Relaxed structures from a DFT study of the Σ3 (552)/(112)[1-10] asymmetric tilt grain boundary in CsCl-type RhAl

They can include metastable forms and reference structures, such as a clean host or a free molecule. Learned potentials proposed many of the starting structures, and made any amorphous part.

One form of the boundary (63 Al and 63 Rh atoms), relaxed in r2SCAN:
126
Lattice="4.2123 0 0 0 15.477 -0.0043 2.1061 7.1637 26.3458" pbc="T T T"
Rh 3.159 3.174 0.133
Al 3.159 10.87 0.275
Al 1.053 1.746 0.515
Rh 1.053 9.449 0.649
Rh 3.159 0.292 0.984
Al 3.159 8.042 1.04
Rh 1.053 6.61 1.387
Al 1.053 14.297 1.476
Al 3.159 5.196 1.746
Rh 3.159 12.872 1.887
Rh 1.053 3.751 2.142
Al 1.053 11.451 2.327
Al 3.159 2.315 2.554
Rh 3.159 10.03 2.684
Rh 1.053 0.895 2.909
Al 1.053 8.611 3.108
Rh 3.159 7.168 3.422
Al 3.159 14.856 3.45
Al 1.053 5.753 3.832
Rh 1.053 13.432 3.903
Rh 3.159 4.345 4.108
Al 1.053 2.91 4.619
Rh 1.053 10.593 4.701
Al 3.159 12.039 4.738
Rh 3.159 1.49 4.916
Al 3.159 9.182 5.202
Al 1.053 15.612 5.189
Rh 1.053 7.724 5.46
Al 3.159 6.295 5.882
Rh 3.159 14.215 5.94
Rh 1.053 4.883 6.212
Al 3.159 3.494 6.363
Al 1.053 9.649 7.067
Rh 1.053 12.189 7.067
Rh 1.053 17.39 7.094
Al 1.053 14.677 7.408
Al 3.159 7.843 8.135
Rh 3.159 5.191 8.236
Al 3.159 12.964 8.229
Rh 3.159 10.405 8.267
Rh 3.159 15.577 8.477
Al 3.159 2.563 8.595
Al 1.053 6.112 9.239
Rh 1.053 8.7 9.442
Al 1.053 11.303 9.456
Rh 1.053 3.538 9.6
Al 1.053 16.456 9.601
Rh 1.053 13.842 9.658
Rh 3.159 7.006 10.616
Al 3.159 9.595 10.645
Al 3.159 4.446 10.704
Rh 3.159 12.165 10.769
Al 3.159 14.717 10.828
Rh 3.159 17.28 10.894
Al 1.053 7.872 11.838
Rh 1.053 5.307 11.902
Rh 1.053 10.461 11.921
Al 1.053 13.01 12.037
Al 1.053 18.189 12
Rh 1.053 15.583 12.06
Al 3.159 6.186 13.051
Rh 3.159 8.745 13.076
Al 3.159 11.317 13.174
Rh 3.159 19.055 13.17
Rh 3.159 13.889 13.271
Al 3.159 16.448 13.296
Al 5.265 4.444 14.348
Rh 5.265 7.05 14.288
Al 5.265 9.623 14.311
Rh 5.265 12.173 14.427
Rh 5.265 17.326 14.446
Al 5.265 14.762 14.509
Rh 3.159 5.354 15.454
Al 3.159 7.916 15.519
Rh 3.159 10.468 15.579
Al 3.159 18.187 15.644
Al 3.159 13.038 15.703
Rh 3.159 15.627 15.732
Al 5.265 6.177 16.747
Rh 5.265 8.791 16.69
Rh 5.265 19.095 16.748
Al 5.265 11.33 16.892
Rh 5.265 13.933 16.906
Al 5.265 16.521 17.109
Al 3.159 20.07 17.753
Rh 3.159 7.057 17.871
Al 3.159 9.67 18.119
Rh 3.159 12.228 18.081
Rh 3.159 17.443 18.112
Al 3.159 14.791 18.212
Al 5.265 7.956 18.939
Rh 5.265 5.244 19.254
Rh 5.265 10.445 19.28
Al 5.265 12.984 19.28
Al 3.159 19.14 19.985
Rh 5.265 17.75 20.136
Rh 3.159 8.418 20.408
Al 3.159 16.339 20.466
Rh 5.265 14.91 20.888
Al 3.159 13.451 21.145
Al 5.265 7.021 21.159
Rh 3.159 21.143 21.432
Al 3.159 10.594 21.61
Rh 5.265 12.041 21.647
Al 5.265 19.724 21.728
Rh 3.159 18.288 22.24
Rh 5.265 9.202 22.445
Al 5.265 16.88 22.516
Al 3.159 7.777 22.898
Rh 3.159 15.465 22.926
Al 5.265 14.022 23.24
Rh 5.265 21.738 23.439
Rh 3.159 12.604 23.663
Al 3.159 20.319 23.793
Al 5.265 11.182 24.021
Rh 5.265 18.882 24.205
Rh 3.159 9.761 24.461
Al 3.159 17.437 24.602
Al 5.265 8.336 24.872
Rh 5.265 16.023 24.96
Al 3.159 14.592 25.308
Rh 3.159 22.341 25.364
Rh 5.265 13.184 25.699
Al 5.265 20.887 25.833
Al 3.159 11.763 26.072
Rh 3.159 19.46 26.215

One form of the boundary (64 Al and 64 Rh atoms), relaxed in r2SCAN:
128
Lattice="4.2123 0 0 0 15.477 -0.0124 0 -7.2312 26.8028" pbc="T T T"
Al 1.053 3.116 0.24
Rh 1.053 10.925 0.174
Rh 3.159 1.699 0.623
Al 3.159 9.49 0.591
Al 1.053 0.28 1.042
Rh 1.053 8.031 0.993
Al 3.159 6.59 1.383
Rh 3.159 14.342 1.415
Rh 1.053 5.139 1.814
Al 1.053 12.935 1.833
Rh 3.159 11.497 2.193
Al 3.159 3.668 2.285
Al 1.053 10.08 2.574
Rh 1.053 2.26 2.667
Rh 3.159 8.62 2.979
Al 3.159 0.842 3.116
Al 1.053 7.179 3.402
Rh 1.053 -0.572 3.468
Rh 3.159 5.751 3.739
Al 3.159 13.49 3.891
Rh 1.053 12.046 4.222
Al 1.053 4.232 4.269
Al 3.159 10.628 4.645
Rh 3.159 2.813 4.704
Rh 1.053 9.223 4.935
Rh 3.159 -0.027 5.501
Al 1.053 1.415 5.521
Al 3.159 7.784 5.451
Rh 1.053 6.355 5.747
Al 1.053 -1.425 6.018
Al 3.159 4.999 6.009
Rh 3.159 12.596 6.237
Rh 1.053 3.582 6.74
Al 1.053 11.187 6.719
Rh 3.159 9.766 7.038
Al 1.053 8.381 7.186
Al 3.159 -1.02 7.905
Rh 3.159 1.529 7.878
Rh 3.159 6.788 7.908
Al 3.159 4.027 8.2
Al 1.053 2.311 9.023
Al 1.053 12.672 9.046
Rh 1.053 -0.257 9.109
Rh 1.053 10.064 9.085
Rh 1.053 4.958 9.255
Al 1.053 7.437 9.406
Al 3.159 10.966 10.131
Rh 3.159 -1.943 10.329
Al 3.159 0.646 10.277
Rh 3.159 3.201 10.432
Al 3.159 5.842 10.383
Rh 3.159 8.41 10.435
Al 1.053 -1.067 11.524
Rh 1.053 11.838 11.526
Rh 1.053 1.509 11.559
Al 1.053 4.091 11.585
Al 1.053 9.303 11.575
Rh 1.053 6.667 11.679
Al 3.159 -2.784 12.764
Rh 3.159 -0.201 12.768
Al 3.159 2.374 12.771
Rh 3.159 4.967 12.81
Al 3.159 7.583 12.823
Rh 3.159 10.156 12.808
Rh 1.053 -1.932 13.989
Al 1.053 0.642 13.974
Rh 1.053 3.258 13.987
Al 1.053 5.851 14.026
Rh 1.053 8.425 14.029
Al 1.053 11.008 14.033
Rh 3.159 1.557 15.118
Al 3.159 -1.079 15.222
Al 3.159 4.134 15.213
Rh 3.159 6.715 15.238
Rh 3.159 -3.614 15.271
Al 3.159 9.292 15.273
Rh 1.053 -0.186 16.362
Al 1.053 2.382 16.414
Rh 1.053 5.023 16.365
Al 1.053 7.578 16.52
Rh 1.053 10.167 16.468
Al 1.053 -2.742 16.666
Al 3.159 0.787 17.391
Rh 3.159 3.266 17.542
Rh 3.159 -1.84 17.712
Rh 3.159 8.482 17.688
Al 3.159 -4.448 17.751
Al 3.159 5.913 17.774
Al 1.053 4.197 18.597
Rh 1.053 1.437 18.889
Rh 1.053 6.695 18.919
Al 1.053 9.245 18.892
Al 3.159 -0.157 19.611
Rh 1.053 -1.542 19.759
Al 3.159 -2.962 20.078
Rh 3.159 4.642 20.057
Rh 1.053 -4.372 20.56
Al 1.053 3.225 20.788
Al 3.159 9.649 20.779
Rh 3.159 1.869 21.05
Al 1.053 0.44 21.346
Al 3.159 6.809 21.276
Rh 1.053 8.251 21.296
Rh 3.159 -0.998 21.862
Rh 1.053 5.411 22.093
Al 1.053 -2.404 22.152
Al 3.159 3.993 22.528
Rh 3.159 -3.821 22.575
Al 1.053 -5.266 22.906
Rh 1.053 2.474 23.058
Rh 3.159 8.796 23.329
Al 3.159 1.046 23.395
Al 1.053 7.382 23.681
Rh 1.053 -0.396 23.818
Rh 3.159 5.964 24.13
Al 3.159 -1.856 24.223
Al 1.053 4.556 24.512
Rh 1.053 -3.273 24.604
Al 3.159 -4.71 24.964
Rh 3.159 3.086 24.983
Rh 1.053 -6.117 25.382
Al 1.053 1.634 25.414
Rh 3.159 0.194 25.804
Al 3.159 7.944 25.755
Al 1.053 -1.265 26.206
Rh 1.053 6.526 26.174
Rh 3.159 -2.701 26.623
Al 3.159 5.108 26.557

One form of the boundary (126 Al and 126 Rh atoms), relaxed in r2SCAN:
252
Lattice="8.4246 0 0.0019 4.2123 15.477 0.0064 4.2129 -4.177 26.4961" pbc="T T T"
Al 0 0 0
Al 4.212 0 0
Rh 4.205 7.748 0.002
Al 2.107 6.309 0.411
Al 6.319 6.298 0.435
Rh 6.317 14.051 0.368
Rh 10.53 14.057 0.371
Rh 4.21 4.865 0.844
Rh 8.429 4.866 0.841
Al 4.208 12.636 0.781
Al 8.427 12.624 0.791
Rh 6.32 11.195 1.148
Rh 10.526 11.195 1.16
Al 2.101 3.427 1.265
Al 6.325 3.42 1.283
Rh 4.215 2.005 1.62
Rh 8.423 1.998 1.646
Al 4.209 9.774 1.581
Al 8.427 9.772 1.579
Rh 6.319 8.319 1.972
Rh 10.531 8.332 2.012
Al 2.092 0.553 2.072
Al 6.331 0.574 2.092
Al 4.217 6.878 2.45
Al 8.421 6.879 2.448
Rh 8.424 14.621 2.408
Rh 12.632 14.624 2.424
Rh 6.321 5.439 2.843
Rh 2.107 5.465 2.821
Al 6.306 13.233 2.785
Al 10.539 13.244 2.791
Rh 4.202 11.751 3.155
Rh 8.431 11.772 3.173
Al 4.226 4.001 3.3
Al 8.414 3.995 3.293
Rh 2.096 2.552 3.639
Al 6.316 10.356 3.577
Rh 6.329 2.585 3.687
Al 10.532 10.336 3.664
Al 4.212 1.183 4
Rh 4.205 8.912 3.963
Rh 8.432 8.919 3.96
Al 8.413 1.124 4.215
Al 6.32 7.445 4.431
Rh 2.065 -0.28 4.463
Rh 6.339 -0.26 4.475
Al 10.532 7.548 4.517
Rh 8.471 6.048 4.837
Rh 4.17 6.053 4.841
Al 10.546 4.559 5.14
Rh 6.29 12.397 5.08
Rh 10.551 12.395 5.087
Al 8.415 13.775 5.142
Al 6.309 4.564 5.405
Al 12.632 13.926 5.483
Al 4.169 10.963 5.63
Al 8.469 10.961 5.634
Rh 4.24 3.202 5.682
Rh 8.406 3.184 5.682
Rh 6.321 9.582 5.927
Rh 4.21 0.47 6.264
Al 4.294 8.103 6.284
Al 8.349 8.101 6.281
Al 1.903 1.459 6.587
Al 6.458 1.602 6.644
Rh 6.325 6.615 6.802
Al 10.529 6.405 7.225
Rh 6.298 14.229 7.221
Rh 10.532 14.212 7.212
Rh 10.534 9.015 7.298
Rh 10.52 3.887 7.414
Al 10.524 11.637 7.357
Al 6.327 11.661 7.367
Al 4.487 4.775 7.849
Al 8.134 4.77 7.839
Al 8.413 -0.353 8.235
Rh 4.223 2.211 8.387
Rh 8.421 2.173 8.355
Al 8.361 9.866 8.391
Al 12.703 9.877 8.395
Rh 12.632 12.464 8.427
Al 4.209 -0.444 8.461
Rh 4.188 7.267 8.532
Rh 8.454 7.266 8.532
Rh 8.431 12.439 8.483
Al 6.311 3.059 9.444
Al 6.32 8.168 9.473
Rh 2.099 0.46 9.606
Rh 6.328 0.477 9.573
Al 10.545 3.014 9.645
Rh 6.324 5.598 9.565
Al 6.306 13.385 9.599
Al 10.546 13.395 9.6
Rh 10.534 5.603 9.687
Al 10.534 8.173 9.654
Rh 6.317 10.752 9.674
Rh 10.539 10.769 9.671
Al 8.414 1.345 10.746
Rh 8.423 -1.235 10.817
Al 4.227 1.352 10.752
Rh 4.229 3.914 10.81
Rh 8.414 3.904 10.798
Al 4.212 6.456 10.846
Al 8.432 6.452 10.846
Al 8.427 11.644 10.847
Al 12.641 11.656 10.825
Rh 4.219 -1.245 10.855
Rh 8.424 9.07 10.869
Rh 12.644 9.071 10.871
Al 6.325 -0.355 11.99
Al 10.53 -0.367 11.999
Rh 6.322 2.203 11.993
Rh 10.532 2.196 12.024
Al 6.323 4.789 11.968
Al 10.534 4.772 12.031
Rh 6.323 7.37 12.05
Rh 10.532 7.364 12.096
Al 6.321 9.935 12.061
Al 10.535 9.927 12.079
Rh 6.322 12.531 12.057
Rh 10.533 12.519 12.052
Al 8.425 -2.077 13.228
Rh 4.213 0.496 13.224
Rh 8.429 0.501 13.217
Al 4.219 3.082 13.202
Al 8.424 3.083 13.199
Rh 4.216 5.655 13.248
Rh 8.428 5.655 13.248
Al 4.219 -2.091 13.263
Al 8.432 8.226 13.297
Al 12.637 8.227 13.295
Rh 8.426 10.809 13.279
Rh 12.643 10.813 13.272
Rh 6.322 -1.209 14.445
Rh 10.533 -1.222 14.439
Al 6.32 1.382 14.417
Al 10.535 1.374 14.436
Rh 6.323 3.945 14.401
Rh 10.532 3.939 14.446
Al 6.322 6.537 14.466
Al 10.533 6.52 14.529
Rh 6.323 9.114 14.473
Rh 10.534 9.107 14.503
Al 6.326 11.676 14.498
Al 10.531 11.665 14.507
Rh 4.211 2.239 15.626
Rh 8.432 2.239 15.628
Rh 12.637 12.555 15.642
Al 4.215 -0.347 15.671
Al 8.429 -0.335 15.65
Al 8.424 4.857 15.651
Al 12.644 4.853 15.651
Rh 8.442 7.405 15.699
Rh 12.626 7.395 15.687
Al 12.629 9.958 15.745
Rh 8.433 12.545 15.68
Al 8.441 9.965 15.751
Rh 6.317 0.541 16.826
Rh 10.538 0.558 16.822
Al 6.322 3.136 16.842
Rh 6.322 5.706 16.81
Al 6.309 -2.086 16.897
Al 10.549 -2.075 16.897
Rh 10.532 5.711 16.932
Al 6.31 8.296 16.852
Rh 10.528 10.833 16.923
Rh 14.757 10.85 16.891
Al 10.536 3.141 17.023
Al 10.544 8.25 17.053
Rh 8.425 -1.129 18.014
Rh 8.402 4.043 17.964
Rh 12.668 4.042 17.965
Al 12.646 11.753 18.035
Rh 4.223 -1.155 18.069
Al 4.153 1.432 18.102
Al 8.495 1.443 18.105
Rh 8.435 9.137 18.141
Rh 12.633 9.098 18.11
Al 8.442 11.663 18.261
Al 12.369 6.534 18.648
Al 8.722 6.54 18.658
Al 10.529 -0.352 19.129
Al 6.331 -0.328 19.14
Rh 6.336 7.423 19.082
Rh 6.321 2.294 19.199
Rh 6.324 -2.903 19.284
Rh 10.557 -2.92 19.276
Al 6.326 4.904 19.271
Rh 10.531 4.694 19.694
Al 10.398 9.707 19.853
Al 14.953 9.851 19.909
Al 8.507 3.208 20.216
Al 12.561 3.207 20.212
Rh 12.646 10.84 20.232
Rh 10.535 1.727 20.569
Rh 8.45 8.125 20.814
Rh 12.616 8.107 20.815
Al 8.387 0.348 20.862
Al 12.687 0.346 20.866
Al 4.223 -2.616 21.013
Al 10.547 6.746 21.092
Al 8.441 -2.466 21.355
Rh 6.304 -1.086 21.409
Rh 10.566 -1.087 21.417
Al 6.309 6.751 21.356
Rh 8.384 5.261 21.66
Rh 12.686 5.256 21.656
Al 6.324 3.761 21.98
Rh 10.517 11.569 22.022
Rh 14.79 11.589 22.034
Al 10.536 3.864 22.066
Al 8.443 10.185 22.282
Rh 8.424 2.391 22.537
Rh 12.65 2.398 22.533
Al 12.643 10.127 22.496
Al 6.324 0.974 22.833
Rh 10.526 8.724 22.81
Al 10.539 0.954 22.92
Rh 14.76 8.757 22.857
Al 8.442 7.314 23.203
Al 12.629 7.308 23.197
Rh 8.424 -0.462 23.324
Rh 12.654 -0.442 23.342
Al 6.317 -1.935 23.706
Al 10.55 -1.923 23.712
Rh 14.749 5.844 23.676
Rh 10.535 5.87 23.654
Al 8.435 4.431 24.049
Al 12.638 4.431 24.047
Rh 4.223 -3.314 24.073
Rh 8.431 -3.311 24.089
Al 10.524 10.736 24.404
Al 14.763 10.757 24.424
Rh 6.325 2.978 24.485
Rh 10.537 2.991 24.525
Al 8.429 1.537 24.918
Al 12.647 1.535 24.915
Rh 8.433 9.311 24.85
Rh 12.641 9.305 24.877
Al 10.531 7.889 25.214
Al 14.754 7.883 25.232
Rh 6.329 0.115 25.337
Rh 10.535 0.114 25.348
Al 8.429 -1.314 25.706
Al 12.648 -1.327 25.715
Rh 8.426 6.444 25.656
Rh 12.646 6.445 25.652
Rh 6.325 -2.748 26.126
Rh 10.539 -2.742 26.129
Al 10.537 5.012 26.062
Al 14.749 5.001 26.085
Rh 12.651 3.562 26.495

One form of the boundary (65 Al and 65 Rh atoms), relaxed in r2SCAN:
130
Lattice="4.2123 0 0 0 15.477 -0.0056 2.1061 7.0328 27.2001" pbc="T T T"
Rh 3.159 3.139 0.185
Al 3.159 10.901 0.214
Al 1.053 1.711 0.607
Rh 1.053 9.472 0.636
Rh 3.159 0.288 1.016
Al 3.159 8.022 1.012
Rh 1.053 6.579 1.379
Al 1.053 14.336 1.445
Al 3.159 5.142 1.789
Rh 3.159 12.915 1.803
Rh 1.053 3.713 2.207
Al 1.053 11.468 2.291
Al 3.159 2.293 2.665
Rh 3.159 10.059 2.652
Rh 1.053 0.871 3.02
Al 1.053 8.629 3.032
Rh 3.159 7.134 3.353
Al 3.159 14.899 3.526
Al 1.053 5.708 3.836
Rh 1.053 13.491 3.856
Rh 3.159 4.304 4.198
Al 3.159 12.142 4.154
Al 1.053 2.844 4.736
Rh 1.053 10.661 4.836
Al 3.159 9.045 5.003
Rh 3.159 1.433 5.073
Rh 1.053 7.724 5.29
Al 1.053 15.533 5.358
Rh 3.159 13.949 6.101
Rh 1.053 4.865 6.201
Al 3.159 6.394 6.18
Al 3.159 3.498 6.544
Al 3.159 11.308 6.512
Rh 1.053 17.315 7.314
Al 1.053 9.438 7.352
Rh 1.053 12.088 7.55
Al 1.053 14.621 7.651
Rh 1.053 6.983 7.816
Rh 3.159 5.095 8.608
Al 3.159 7.831 8.746
Al 3.159 12.982 8.7
Rh 3.159 15.52 8.743
Al 3.159 2.542 8.842
Rh 3.159 10.371 8.77
Al 1.053 11.231 9.937
Al 1.053 16.404 9.882
Rh 1.053 3.446 9.962
Al 1.053 5.97 9.952
Rh 1.053 8.702 10.028
Rh 1.053 13.801 9.987
Al 3.159 4.357 11.103
Rh 3.159 6.928 11.17
Al 3.159 9.524 11.185
Rh 3.159 12.113 11.189
Al 3.159 14.688 11.153
Rh 3.159 17.232 11.204
Rh 1.053 5.217 12.388
Al 1.053 7.796 12.372
Rh 1.053 10.399 12.403
Al 1.053 12.967 12.401
Rh 1.053 15.54 12.389
Al 1.053 18.129 12.364
Al 3.159 6.088 13.581
Rh 3.159 8.664 13.599
Al 3.159 11.25 13.601
Rh 3.159 13.836 13.604
Al 3.159 16.412 13.622
Rh 3.159 18.988 13.596
Al 5.265 4.371 14.838
Rh 5.265 6.96 14.814
Al 5.265 9.533 14.802
Rh 5.265 12.101 14.8
Al 5.265 14.704 14.831
Rh 5.265 17.283 14.815
Rh 3.159 5.268 15.998
Al 3.159 7.812 16.049
Rh 3.159 10.387 16.013
Al 3.159 12.976 16.018
Rh 3.159 15.572 16.033
Al 3.159 18.143 16.1
Rh 5.265 8.699 17.216
Rh 5.265 13.798 17.174
Rh 5.265 19.054 17.241
Al 5.265 6.096 17.32
Al 5.265 11.269 17.266
Al 5.265 16.53 17.251
Rh 3.159 12.129 18.433
Al 3.159 19.958 18.36
Rh 3.159 6.98 18.459
Al 3.159 9.518 18.503
Al 3.159 14.669 18.456
Rh 3.159 17.405 18.595
Rh 5.265 15.517 19.386
Al 5.265 7.879 19.552
Rh 5.265 10.412 19.652
Rh 5.265 5.185 19.888
Al 5.265 13.062 19.851
Al 3.159 11.192 20.691
Al 3.159 19.002 20.659
Al 3.159 16.106 21.023
Rh 5.265 17.635 21.002
Rh 3.159 8.551 21.102
Al 5.265 6.967 21.844
Rh 5.265 14.776 21.913
Rh 3.159 21.067 22.13
Al 3.159 13.455 22.2
Rh 5.265 11.839 22.366
Al 5.265 19.656 22.467
Al 3.159 10.357 23.049
Rh 3.159 18.196 23.005
Rh 5.265 9.009 23.346
Al 5.265 16.792 23.367
Al 3.159 7.6 23.676
Rh 3.159 15.366 23.849
Al 5.265 13.871 24.171
Rh 5.265 21.629 24.183
Al 3.159 20.207 24.538
Rh 3.159 12.441 24.551
Al 5.265 11.032 24.912
Rh 5.265 18.787 24.996
Rh 3.159 9.585 25.4
Al 3.159 17.358 25.414
Al 5.265 8.164 25.757
Rh 5.265 15.921 25.824
Al 3.159 14.478 26.19
Rh 3.159 22.212 26.187
Rh 5.265 13.028 26.567
Al 5.265 20.789 26.595
Al 3.159 11.599 26.989
Rh 3.159 19.361 27.017

One form of the boundary (66 Al and 66 Rh atoms), relaxed in r2SCAN:
132
Lattice="4.2123 0 0 0 15.477 0.0073 0 3.2037 27.6368" pbc="T T T"
Al 1.053 3.145 0.219
Rh 1.053 10.895 0.183
Rh 3.159 1.716 0.615
Al 3.159 9.465 0.595
Al 1.053 0.283 1.028
Rh 1.053 8.029 1.008
Al 3.159 6.594 1.426
Rh 3.159 14.334 1.398
Rh 1.053 5.16 1.83
Al 1.053 12.915 1.815
Rh 3.159 11.476 2.19
Al 3.159 3.716 2.261
Rh 1.053 2.29 2.613
Al 1.053 10.053 2.618
Rh 3.159 8.612 3.015
Al 3.159 0.846 3.081
Rh 1.053 14.905 3.427
Al 1.053 7.163 3.475
Rh 3.159 5.745 3.836
Al 3.159 13.525 3.844
Rh 1.053 12.051 4.198
Al 1.053 4.285 4.309
Rh 3.159 2.862 4.61
Al 3.159 10.64 4.637
Rh 1.053 9.192 5.017
Al 1.053 1.481 5.061
Rh 3.159 15.485 5.45
Al 3.159 7.745 5.482
Rh 1.053 6.358 5.879
Al 1.053 14.058 6.1
Al 3.159 4.815 6.2
Rh 3.159 12.649 6.155
Rh 1.053 3.468 6.665
Al 1.053 11.285 6.723
Rh 3.159 9.82 6.984
Rh 1.053 16.15 7.325
Al 1.053 8.417 7.367
Al 3.159 1.706 8.009
Al 3.159 6.708 8.307
Rh 3.159 14.436 8.389
Rh 3.159 4.143 8.499
Al 3.159 11.906 8.49
Al 1.053 4.98 9.443
Al 1.053 10.135 9.51
Rh 1.053 2.406 9.583
Rh 1.053 7.557 9.61
Rh 1.053 12.676 9.623
Al 1.053 15.263 9.573
Al 3.159 8.475 10.701
Al 3.159 3.259 10.789
Rh 3.159 5.887 10.799
Rh 3.159 11.013 10.828
Al 3.159 13.63 10.763
Rh 3.159 16.184 10.786
Al 1.053 1.587 11.952
Rh 1.053 4.162 11.998
Al 1.053 6.732 11.998
Rh 1.053 9.327 11.993
Al 1.053 11.911 11.999
Rh 1.053 14.487 12.027
Rh 3.159 2.453 13.216
Al 3.159 5.036 13.191
Rh 3.159 7.625 13.205
Al 3.159 10.197 13.224
Rh 3.159 12.793 13.23
Al 3.159 15.369 13.202
Al 1.053 3.324 14.433
Rh 1.053 5.901 14.405
Al 1.053 8.497 14.412
Rh 1.053 11.069 14.43
Al 1.053 13.658 14.444
Rh 1.053 16.241 14.419
Rh 3.159 4.206 15.609
Al 3.159 6.783 15.636
Rh 3.159 9.366 15.642
Al 3.159 11.961 15.637
Rh 3.159 14.531 15.637
Al 3.159 17.106 15.683
Rh 1.053 2.51 16.85
Rh 1.053 7.681 16.808
Rh 1.053 12.807 16.836
Al 1.053 15.434 16.847
Al 1.053 5.063 16.872
Al 1.053 10.219 16.935
Rh 3.159 6.018 18.013
Rh 3.159 11.137 18.025
Al 3.159 3.431 18.063
Al 3.159 8.559 18.125
Rh 3.159 16.288 18.052
Al 3.159 13.714 18.192
Al 1.053 6.787 19.145
Rh 1.053 14.551 19.136
Rh 1.053 4.257 19.246
Al 1.053 11.986 19.328
Al 1.053 16.988 19.627
Rh 3.159 2.544 20.31
Al 3.159 10.277 20.268
Rh 1.053 8.874 20.651
Al 3.159 7.408 20.912
Rh 3.159 15.226 20.97
Al 1.053 13.879 21.435
Al 3.159 4.636 21.536
Rh 1.053 6.045 21.48
Rh 3.159 12.336 21.756
Rh 1.053 3.208 22.186
Al 1.053 10.948 22.154
Rh 3.159 9.502 22.619
Al 3.159 17.213 22.575
Al 1.053 8.053 22.999
Rh 1.053 15.832 23.025
Al 3.159 14.409 23.326
Rh 3.159 6.643 23.438
Al 1.053 5.168 23.791
Rh 1.053 12.948 23.8
Rh 3.159 3.789 24.208
Al 3.159 11.531 24.16
Rh 1.053 10.082 24.62
Al 1.053 17.847 24.555
Al 3.159 8.641 25.017
Rh 3.159 16.404 25.022
Rh 1.053 7.217 25.445
Al 1.053 14.978 25.374
Al 3.159 5.779 25.82
Rh 3.159 13.534 25.806
Rh 1.053 4.36 26.237
Al 1.053 12.099 26.21
Rh 3.159 10.665 26.627
Al 3.159 18.411 26.607
Al 1.053 9.229 27.04
Rh 1.053 16.977 27.02
Al 3.159 15.549 27.416
Rh 3.159 7.799 27.452
